Relaxed structures: amorphous Si0.8Sc0.2O1.63N0.18 on 4H-SiC

The learned potential PET-MAD made the insulator by melting and quenching. DFT then relaxed each cell, the stacks only partly.

A periodic stack with two interfaces, and hydrogen caps where the channel is cut (C120H24N8O74Sc8Si151), relaxed in r2SCAN:
385
Lattice="9.2284 5.328 0 -9.2284 5.328 0 0 0 46.4304" pbc="T T T"
Si -3.073 5.328 0.007
Si 6.179 5.271 0.067
Si -4.589 7.96 0.126
Si -1.536 7.957 0.099
Si -1.521 2.654 0.288
C -7.645 4.456 0.536
C 3.066 7.103 0.525
C 0.02 1.744 0.555
C -4.594 4.402 0.592
C -1.506 4.444 0.57
C 1.583 4.431 0.649
C 6.155 7.088 0.577
C 4.646 4.423 0.71
C -6.151 7.091 0.652
C -3.051 7.07 0.707
C 0.018 7.096 0.662
C -1.515 9.753 0.679
Si 0.009 1.764 2.522
Si 3.074 1.774 2.514
Si -7.677 4.441 2.468
Si -4.62 4.431 2.483
Si -1.534 4.447 2.527
Si 1.556 4.442 2.505
Si 4.615 4.432 2.547
Si -3.073 7.098 2.55
Si 0.013 7.101 2.519
Si 3.065 7.108 2.46
Si 6.145 7.101 2.528
Si -1.534 9.762 2.535
C -1.538 0.888 3.142
C 1.538 0.888 3.142
C -6.152 3.552 3.142
C -3.076 3.552 3.142
C 0 3.552 3.142
C 3.076 3.552 3.142
C 6.152 3.552 3.142
C -4.614 6.216 3.142
C -1.538 6.216 3.142
C 1.538 6.216 3.142
C 4.614 6.216 3.142
C 0 8.88 3.142
Si -1.538 0.888 5.036
Si 1.538 0.888 5.036
Si -6.152 3.552 5.036
Si -3.076 3.552 5.036
Si 0 3.552 5.036
Si 3.076 3.552 5.036
Si 6.152 3.552 5.036
Si -4.614 6.216 5.036
Si -1.538 6.216 5.036
Si 1.538 6.216 5.036
Si 4.614 6.216 5.036
Si 0 8.88 5.036
C -3.076 1.776 5.666
C 0 1.776 5.666
C 3.076 1.776 5.666
C -7.69 4.44 5.666
C -4.614 4.44 5.666
C -1.538 4.44 5.666
C 1.538 4.44 5.666
C 4.614 4.44 5.666
C 7.69 4.44 5.666
C -3.076 7.104 5.666
C 0 7.104 5.666
C 3.076 7.104 5.666
Si -3.076 1.776 7.554
Si 0 1.776 7.554
Si 3.076 1.776 7.554
Si -7.69 4.44 7.554
Si -4.614 4.44 7.554
Si -1.538 4.44 7.554
Si 1.538 4.44 7.554
Si 4.614 4.44 7.554
Si 7.69 4.44 7.554
Si -3.076 7.104 7.554
Si 0 7.104 7.554
Si 3.076 7.104 7.554
C 0 0 8.178
C -4.614 2.664 8.178
C -1.538 2.664 8.178
C 1.538 2.664 8.178
C 4.614 2.664 8.178
C -6.152 5.328 8.178
C -3.076 5.328 8.178
C 0 5.328 8.178
C 3.076 5.328 8.178
C 6.152 5.328 8.178
C -1.538 7.992 8.178
C 1.538 7.992 8.178
Si 0 0 10.071
Si -4.614 2.664 10.071
Si -1.538 2.664 10.071
Si 1.538 2.664 10.071
Si 4.614 2.664 10.071
Si -6.152 5.328 10.071
Si -3.076 5.328 10.071
Si 0 5.328 10.071
Si 3.076 5.328 10.071
Si 6.152 5.328 10.071
Si -1.538 7.992 10.071
Si 1.538 7.992 10.071
C -3.076 1.776 10.702
C 0 1.776 10.702
C 3.076 1.776 10.702
C -7.69 4.44 10.702
C -4.614 4.44 10.702
C -1.538 4.44 10.702
C 1.538 4.44 10.702
C 4.614 4.44 10.702
C 7.69 4.44 10.702
C -3.076 7.104 10.702
C 0 7.104 10.702
C 3.076 7.104 10.702
H -3.076 1.776 11.772
H 0 1.776 11.772
H 3.076 1.776 11.772
H -7.69 4.44 11.772
H -4.614 4.44 11.772
H -1.538 4.44 11.772
H 1.538 4.44 11.772
H 4.614 4.44 11.772
H 7.69 4.44 11.772
H -3.076 7.104 11.772
H 0 7.104 11.772
H 3.076 7.104 11.772
H -3.076 1.776 15.632
H 0 1.776 15.632
H 3.076 1.776 15.632
H -7.69 4.44 15.632
H -4.614 4.44 15.632
H -1.538 4.44 15.632
H 1.538 4.44 15.632
H 4.614 4.44 15.632
H 7.69 4.44 15.632
H -3.076 7.104 15.632
H 0 7.104 15.632
H 3.076 7.104 15.632
C -3.076 1.776 16.702
C 0 1.776 16.702
C 3.076 1.776 16.702
C -7.69 4.44 16.702
C -4.614 4.44 16.702
C -1.538 4.44 16.702
C 1.538 4.44 16.702
C 4.614 4.44 16.702
C 7.69 4.44 16.702
C -3.076 7.104 16.702
C 0 7.104 16.702
C 3.076 7.104 16.702
Si 0 0 17.333
Si -4.614 2.664 17.333
Si -1.538 2.664 17.333
Si 1.538 2.664 17.333
Si 4.614 2.664 17.333
Si -6.152 5.328 17.333
Si -3.076 5.328 17.333
Si 0 5.328 17.333
Si 3.076 5.328 17.333
Si 6.152 5.328 17.333
Si -1.538 7.992 17.333
Si 1.538 7.992 17.333
C 0 0 19.227
C -4.614 2.664 19.227
C -1.538 2.664 19.227
C 1.538 2.664 19.227
C 4.614 2.664 19.227
C -6.152 5.328 19.227
C -3.076 5.328 19.227
C 0 5.328 19.227
C 3.076 5.328 19.227
C 6.152 5.328 19.227
C -1.538 7.992 19.227
C 1.538 7.992 19.227
Si -3.076 1.776 19.85
Si 0 1.776 19.85
Si 3.076 1.776 19.85
Si -7.69 4.44 19.85
Si -4.614 4.44 19.85
Si -1.538 4.44 19.85
Si 1.538 4.44 19.85
Si 4.614 4.44 19.85
Si 7.69 4.44 19.85
Si -3.076 7.104 19.85
Si 0 7.104 19.85
Si 3.076 7.104 19.85
C -3.076 1.776 21.738
C 0 1.776 21.738
C 3.076 1.776 21.738
C -7.69 4.44 21.738
C -4.614 4.44 21.738
C -1.538 4.44 21.738
C 1.538 4.44 21.738
C 4.614 4.44 21.738
C 7.69 4.44 21.738
C -3.076 7.104 21.738
C 0 7.104 21.738
C 3.076 7.104 21.738
Si -1.538 0.888 22.369
Si 1.538 0.888 22.369
Si -6.152 3.552 22.369
Si -3.076 3.552 22.369
Si 0 3.552 22.369
Si 3.076 3.552 22.369
Si 6.152 3.552 22.369
Si -4.614 6.216 22.369
Si -1.538 6.216 22.369
Si 1.538 6.216 22.369
Si 4.614 6.216 22.369
Si 0 8.88 22.369
C -1.538 0.888 24.262
C 1.538 0.888 24.262
C -6.152 3.552 24.262
C -3.076 3.552 24.262
C 0 3.552 24.262
C 3.076 3.552 24.262
C 6.152 3.552 24.262
C -4.614 6.216 24.262
C -1.538 6.216 24.262
C 1.538 6.216 24.262
C 4.614 6.216 24.262
C 0 8.88 24.262
Si 4.616 4.442 24.838
Si -0.007 7.104 24.849
Si -3.075 1.786 24.91
Si -0.006 1.776 24.904
Si 3.078 1.778 24.886
Si -4.614 4.45 24.932
Si -1.552 4.446 24.915
Si 1.526 4.433 24.875
Si 7.684 4.442 24.883
Si -3.079 7.095 24.919
Si 3.075 7.112 24.867
Si 1.536 9.767 24.918
C 4.597 4.465 26.67
C -0.032 7.117 26.68
C 3.055 7.128 26.727
C -3.081 1.812 26.813
C -0.017 1.773 26.802
C 3.069 1.803 26.788
C 1.499 4.434 26.767
C -1.572 4.463 26.804
C 7.653 4.451 26.771
C -3.1 7.105 26.846
C -4.641 4.475 26.864
C 1.514 9.773 26.872
Si 3.042 5.353 27.247
Si -0.03 5.367 27.339
Si 6.114 5.359 27.344
Si 1.516 2.662 27.391
Si 4.61 2.727 27.36
Si 9.16 5.328 27.427
Si -6.181 5.379 27.426
Si 1.498 7.932 27.374
Si -1.543 7.997 27.358
Si 4.576 7.995 27.439
Si -1.532 2.7 27.478
Si -3.085 5.333 27.613
O 3.155 5.297 28.86
O 4.569 3.033 29.001
O 5.879 5.293 28.98
O -0.053 5.545 28.974
O 1.327 7.632 28.962
O -1.371 7.95 28.988
O 4.463 8.026 29.045
O 1.588 2.528 29.055
O -1.391 2.828 29.086
O 8.985 5.306 29.054
O -6.206 5.61 29.18
N -3.087 5.265 29.368
Si 4.485 4.633 29.475
Si -0.089 7.301 29.827
Si 2.226 1.483 30.092
Sc -4.813 4.22 30.235
Sc -1.292 4.426 30.231
Si -0.132 10.271 30.622
N 0.34 8.671 30.932
O 1.145 0.676 31.045
O 4.16 4.771 31.026
O -0.858 6.409 30.997
O 3.14 2.231 31.218
Sc -2.891 6.515 31.224
O 7.72 5.163 31.495
O -6.236 3.632 31.714
O -4.596 5.554 31.779
Si 4.125 3.423 31.905
N -3.449 8.36 32.061
Si 1.501 8.468 32.108
O -2.223 4.624 32.162
Si 6.858 4.251 32.595
Sc -6.127 5.392 32.879
O 1.392 7.105 32.966
O 3.193 3.863 33.162
O 1.216 9.718 33.243
O 6.014 5.259 33.587
O -1.244 8.932 33.597
Si -2.496 4.334 33.749
O -3.635 3.156 33.857
O -5.358 6.994 34.191
Si 0.073 9.4 34.391
O -1.137 3.939 34.485
Si 3.291 3.184 34.618
O -3.129 5.646 34.636
Si 1.621 7.04 34.599
O -5.48 4.607 34.821
O 3.145 7.502 34.791
Si -4.705 2.945 35.081
Si 5.602 5.14 35.148
Si -4.61 5.935 35.244
O -0.052 0.097 35.261
O 1.279 5.649 35.259
O 0.644 8.181 35.264
O 1.932 2.932 35.386
O 4.455 4.008 35.406
Sc 0.346 4.036 35.683
O 5.231 6.618 35.718
O 6.844 4.679 36.101
O -1.647 1.833 36.491
O -4.07 3.434 36.521
Si 8.102 5.646 36.459
O -4.985 6.661 36.653
Si -3.142 2.214 37.179
O 0.198 4.083 37.889
O 8.765 5.274 37.879
Si -4.905 7.72 37.916
O -3.313 8.036 37.929
O -0.674 7.992 38.04
N 3.347 3.93 38.129
O -1.927 5.803 38.136
O -2.402 3.221 38.322
N 5.417 6.511 38.42
O 1.715 9.199 38.42
Si -1.359 4.362 38.609
Si -2.035 7.343 38.619
Si 0.109 9.29 38.6
Si 1.683 3.872 38.814
Si 4.487 5.087 38.9
O 1.505 2.306 39.268
O -5.209 6.861 39.265
O -5.067 3.519 39.467
Si -6.616 3.877 39.786
O 3.555 6.242 39.766
Si 4.869 7.421 39.836
O 5.252 4.228 39.969
N 1.381 5.063 40.005
Si 2.644 1.561 40.205
O -1.245 4.43 40.201
O -0.187 9.252 40.198
O -2.095 7.576 40.294
O -6.854 5.316 40.497
O 2.063 7.968 40.703
Si 2.235 6.337 40.787
Si -0.001 4.939 41.063
Si -0.711 8.046 41.152
O 2.991 2.53 41.412
O -0.028 6.58 41.366
O 5.239 7.305 41.378
Sc -4.275 8.179 41.407
O 0.23 4.051 42.315
O 2.606 6.003 42.306
O -4.106 6.54 42.568
O -0.645 8.732 42.608
O 4.982 4.403 42.705
Sc 4.412 6.594 43.118
Sc 1.549 4.422 43.712
Si -4.393 6.345 44.111
Si -0.228 8.808 44.172
Si 4.79 4.181 44.29
N 3.411 5.113 44.704
O -5.748 5.569 44.73
O 4.647 7.843 44.668
O 1.184 8.133 44.704
O 1.539 2.748 44.786
O 0.252 5.387 44.822
O -3.163 5.498 44.824
N -4.462 7.925 44.844
O -0.144 10.349 44.75
O 6.056 5.118 44.868
O -1.453 8.033 44.901
Si -6.074 5.362 46.342
Si 1.503 7.994 46.347
Si 4.605 7.974 46.279
Si 1.582 2.682 46.376
Si 0.089 5.341 46.405
Si 3.139 5.293 46.391
Si -0.003 10.601 46.382

A periodic stack with two interfaces, and hydrogen caps where the channel is cut (C120H24N8O74Sc8Si151), relaxed in r2SCAN:
385
Lattice="9.2284 5.328 0 -9.2284 5.328 0 0 0 46.7921" pbc="T T T"
Si 1.55 7.954 -0.002
Si 4.586 7.99 -0.004
Si 4.605 2.698 0.058
Si -3.103 5.332 0.068
Si -1.496 7.951 0.12
Si 0 0.01 0.337
C 1.521 4.46 0.521
C -0.011 1.802 0.578
C 3.085 1.789 0.65
C -4.653 4.448 0.604
C 4.622 4.482 0.59
C 0.024 7.048 0.621
C 6.144 7.064 0.553
C 1.54 9.76 0.597
C -1.564 4.431 0.685
C -3.081 7.115 0.653
C 3.075 7.113 0.685
C -1.524 9.751 0.695
Si 1.536 4.447 2.45
Si -0.001 1.789 2.52
Si 3.081 1.78 2.504
Si -4.624 4.444 2.498
Si -1.54 4.439 2.526
Si 4.611 4.458 2.49
Si -3.08 7.099 2.527
Si 0.012 7.077 2.506
Si 3.074 7.099 2.524
Si 6.145 7.092 2.48
Si 1.545 9.762 2.535
Si 7.686 4.439 2.572
C -1.538 0.888 3.142
C 1.538 0.888 3.142
C -6.152 3.552 3.142
C -3.076 3.552 3.142
C 0 3.552 3.142
C 3.076 3.552 3.142
C 6.152 3.552 3.142
C -4.614 6.216 3.142
C -1.538 6.216 3.142
C 1.538 6.216 3.142
C 4.614 6.216 3.142
C 0 8.88 3.142
Si -1.538 0.888 5.036
Si 1.538 0.888 5.036
Si -6.152 3.552 5.036
Si -3.076 3.552 5.036
Si 0 3.552 5.036
Si 3.076 3.552 5.036
Si 6.152 3.552 5.036
Si -4.614 6.216 5.036
Si -1.538 6.216 5.036
Si 1.538 6.216 5.036
Si 4.614 6.216 5.036
Si 0 8.88 5.036
C -3.076 1.776 5.666
C 0 1.776 5.666
C 3.076 1.776 5.666
C -7.69 4.44 5.666
C -4.614 4.44 5.666
C -1.538 4.44 5.666
C 1.538 4.44 5.666
C 4.614 4.44 5.666
C 7.69 4.44 5.666
C -3.076 7.104 5.666
C 0 7.104 5.666
C 3.076 7.104 5.666
Si -3.076 1.776 7.554
Si 0 1.776 7.554
Si 3.076 1.776 7.554
Si -7.69 4.44 7.554
Si -4.614 4.44 7.554
Si -1.538 4.44 7.554
Si 1.538 4.44 7.554
Si 4.614 4.44 7.554
Si 7.69 4.44 7.554
Si -3.076 7.104 7.554
Si 0 7.104 7.554
Si 3.076 7.104 7.554
C 0 0 8.178
C -4.614 2.664 8.178
C -1.538 2.664 8.178
C 1.538 2.664 8.178
C 4.614 2.664 8.178
C -6.152 5.328 8.178
C -3.076 5.328 8.178
C 0 5.328 8.178
C 3.076 5.328 8.178
C 6.152 5.328 8.178
C -1.538 7.992 8.178
C 1.538 7.992 8.178
Si 0 0 10.071
Si -4.614 2.664 10.071
Si -1.538 2.664 10.071
Si 1.538 2.664 10.071
Si 4.614 2.664 10.071
Si -6.152 5.328 10.071
Si -3.076 5.328 10.071
Si 0 5.328 10.071
Si 3.076 5.328 10.071
Si 6.152 5.328 10.071
Si -1.538 7.992 10.071
Si 1.538 7.992 10.071
C -3.076 1.776 10.702
C 0 1.776 10.702
C 3.076 1.776 10.702
C -7.69 4.44 10.702
C -4.614 4.44 10.702
C -1.538 4.44 10.702
C 1.538 4.44 10.702
C 4.614 4.44 10.702
C 7.69 4.44 10.702
C -3.076 7.104 10.702
C 0 7.104 10.702
C 3.076 7.104 10.702
H -3.076 1.776 11.772
H 0 1.776 11.772
H 3.076 1.776 11.772
H -7.69 4.44 11.772
H -4.614 4.44 11.772
H -1.538 4.44 11.772
H 1.538 4.44 11.772
H 4.614 4.44 11.772
H 7.69 4.44 11.772
H -3.076 7.104 11.772
H 0 7.104 11.772
H 3.076 7.104 11.772
H -3.076 1.776 15.632
H 0 1.776 15.632
H 3.076 1.776 15.632
H -7.69 4.44 15.632
H -4.614 4.44 15.632
H -1.538 4.44 15.632
H 1.538 4.44 15.632
H 4.614 4.44 15.632
H 7.69 4.44 15.632
H -3.076 7.104 15.632
H 0 7.104 15.632
H 3.076 7.104 15.632
C -3.076 1.776 16.702
C 0 1.776 16.702
C 3.076 1.776 16.702
C -7.69 4.44 16.702
C -4.614 4.44 16.702
C -1.538 4.44 16.702
C 1.538 4.44 16.702
C 4.614 4.44 16.702
C 7.69 4.44 16.702
C -3.076 7.104 16.702
C 0 7.104 16.702
C 3.076 7.104 16.702
Si 0 0 17.333
Si -4.614 2.664 17.333
Si -1.538 2.664 17.333
Si 1.538 2.664 17.333
Si 4.614 2.664 17.333
Si -6.152 5.328 17.333
Si -3.076 5.328 17.333
Si 0 5.328 17.333
Si 3.076 5.328 17.333
Si 6.152 5.328 17.333
Si -1.538 7.992 17.333
Si 1.538 7.992 17.333
C 0 0 19.227
C -4.614 2.664 19.227
C -1.538 2.664 19.227
C 1.538 2.664 19.227
C 4.614 2.664 19.227
C -6.152 5.328 19.227
C -3.076 5.328 19.227
C 0 5.328 19.227
C 3.076 5.328 19.227
C 6.152 5.328 19.227
C -1.538 7.992 19.227
C 1.538 7.992 19.227
Si -3.076 1.776 19.85
Si 0 1.776 19.85
Si 3.076 1.776 19.85
Si -7.69 4.44 19.85
Si -4.614 4.44 19.85
Si -1.538 4.44 19.85
Si 1.538 4.44 19.85
Si 4.614 4.44 19.85
Si 7.69 4.44 19.85
Si -3.076 7.104 19.85
Si 0 7.104 19.85
Si 3.076 7.104 19.85
C -3.076 1.776 21.738
C 0 1.776 21.738
C 3.076 1.776 21.738
C -7.69 4.44 21.738
C -4.614 4.44 21.738
C -1.538 4.44 21.738
C 1.538 4.44 21.738
C 4.614 4.44 21.738
C 7.69 4.44 21.738
C -3.076 7.104 21.738
C 0 7.104 21.738
C 3.076 7.104 21.738
Si -1.538 0.888 22.369
Si 1.538 0.888 22.369
Si -6.152 3.552 22.369
Si -3.076 3.552 22.369
Si 0 3.552 22.369
Si 3.076 3.552 22.369
Si 6.152 3.552 22.369
Si -4.614 6.216 22.369
Si -1.538 6.216 22.369
Si 1.538 6.216 22.369
Si 4.614 6.216 22.369
Si 0 8.88 22.369
C -1.538 0.888 24.262
C 1.538 0.888 24.262
C -6.152 3.552 24.262
C -3.076 3.552 24.262
C 0 3.552 24.262
C 3.076 3.552 24.262
C 6.152 3.552 24.262
C -4.614 6.216 24.262
C -1.538 6.216 24.262
C 1.538 6.216 24.262
C 4.614 6.216 24.262
C 0 8.88 24.262
Si -3.083 1.781 24.841
Si 0.011 1.774 24.883
Si -4.624 4.443 24.888
Si 1.545 4.439 24.868
Si 4.612 4.433 24.896
Si -1.534 4.451 24.878
Si -6.144 7.106 24.937
Si -3.078 7.101 24.907
Si -0.005 7.101 24.915
Si 3.072 7.11 24.88
Si -1.533 9.758 24.904
Si 1.538 9.764 24.874
C -3.084 1.804 26.731
C 1.554 4.436 26.702
C 1.53 9.767 26.72
C -4.629 4.436 26.755
C 4.611 4.448 26.772
C -1.519 4.462 26.83
C -3.07 7.088 26.785
C -0.021 7.089 26.82
C 3.067 7.117 26.758
C -1.528 9.765 26.793
C 0.025 1.782 26.867
C -6.135 7.101 26.883
Si -1.541 2.671 27.104
Si 3.054 5.345 27.34
Si -6.182 5.288 27.435
Si -3.109 5.315 27.436
Si 6.16 5.348 27.37
Si 1.512 7.992 27.379
Si 4.59 7.99 27.372
Si 0.017 10.622 27.416
Si 1.589 2.731 27.483
Si 0.079 5.311 27.453
Si -4.562 8.014 27.463
Si -1.563 7.988 27.46
O 6.145 5.59 28.92
O -4.687 2.706 29.039
O -8.96 5.213 29.035
O 0.333 5.155 29.036
O 2.875 5.431 28.967
O 1.402 8.13 29.002
O 1.682 2.988 29.089
N -3.344 5.085 29.102
O -1.726 8.017 29.091
O -4.32 8.136 29.077
N -6.254 4.937 29.165
Si -4.768 4.24 29.67
Si 1.442 9.607 29.711
Si 1.721 4.481 29.872
Si -3.022 8.175 30.116
Sc 4.808 5.587 30.378
Si -2.983 5.341 30.785
O 3.293 4.196 30.907
O 6.188 4.112 31.076
O -3.058 6.902 31.114
O -4.33 4.465 31.217
O 1.193 9.36 31.267
O -1.655 4.715 31.356
N 1.06 4.663 31.454
O 5.521 6.561 31.777
Si 2.515 4.397 32.329
Si -0.379 4.49 32.308
O -7.05 6.001 32.561
O -0.421 0.306 32.684
O -0.417 2.939 32.732
Si -8.178 4.823 32.687
Sc 6.523 5.323 32.814
O 2.944 5.693 33.153
O 2.627 3.114 33.3
O -0.378 5.446 33.616
Si -0.531 1.672 33.686
Si 2.333 1.651 33.844
O 5.191 4.625 34.007
O 1.15 9.377 34.06
O -2.002 1.449 34.24
Si 3.981 5.6 34.443
O 0.844 1.596 34.601
O 4.444 7.07 34.848
O -5.899 6.351 34.918
Si -0.798 5.269 35.188
Sc -3.158 2.662 35.5
O -1.385 3.822 35.455
O -4.143 4.4 35.623
O 3.051 4.775 35.562
O -1.798 6.487 35.602
Sc -8.142 4.737 35.955
Si -4.995 5.634 36.089
O 0.51 5.552 36.214
O 8.529 5.394 36.444
Si 2.066 5.237 36.75
O 5.91 5.997 36.745
O -4.165 6.853 36.787
O -2.411 8.756 36.792
Si -2.558 7.161 36.868
Si 7.166 4.962 37.138
O -6.21 5.192 37.149
O 1.235 8.563 37.069
N 2.971 6.526 37.481
Si 4.593 6.053 37.846
O 1.632 4.099 37.876
O -1.862 3.522 38.243
Si 1.995 7.752 38.224
O 4.499 4.52 38.324
Sc -0.469 4.91 38.292
O -1.967 6.54 38.262
O -4.215 4.595 38.72
O 5.194 7.29 38.72
Si -5.837 4.913 38.812
O 7.261 5.101 38.763
O 0.753 6.812 38.816
Sc 3.171 3.08 38.855
Si -3.238 3.331 39.049
N 2.704 8.746 39.452
N -6.161 6.381 39.582
Si 6.864 4.926 40.287
O -0.53 5.373 40.289
Sc -2.259 6.885 40.321
Si 0.481 6.667 40.444
O -2.895 3.341 40.641
O 3.307 3.848 40.623
O -3.207 8.788 40.599
O 5.546 5.72 40.905
O 1.99 6.746 41.005
O 8.239 5.106 41.096
N -0.561 7.796 41.135
Si 4.658 4.372 41.252
O -3.557 5.894 41.403
Si 2.726 8.212 41.379
Sc -6.226 5.908 41.559
O -5.155 4.018 41.724
Si -3.493 4.323 41.762
Si -0.112 9.262 41.844
O 1.536 9.339 41.757
O 1.522 0.957 42.819
O 4.429 4.276 42.857
O 3.13 7.476 42.908
O -2.446 4.173 43.024
O -5.446 7.059 43.222
O -2.859 8.159 43.35
O -0.588 9.52 43.398
Si 4.779 2.922 43.666
Si 2.29 1.419 44.132
Si -1.861 9.074 44.248
Si -1.867 4.378 44.513
Si 3.093 7.242 44.462
N 1.657 2.628 45.024
O 6.594 4.963 45.101
O -0.477 5.148 45.055
O -6.344 5.495 45.113
O 3.123 5.701 45.1
O -1.716 2.883 45.17
O -3.048 5.257 45.237
O 1.747 7.905 45.17
O 4.408 7.954 45.166
O 4.668 2.875 45.256
O -1.313 8.021 45.326
Si 1.586 2.682 46.65
Si -0.078 5.277 46.679
Si 6.21 5.268 46.705
Si -6.17 5.384 46.728
Si 3.07 5.381 46.719
Si -1.583 2.684 46.785
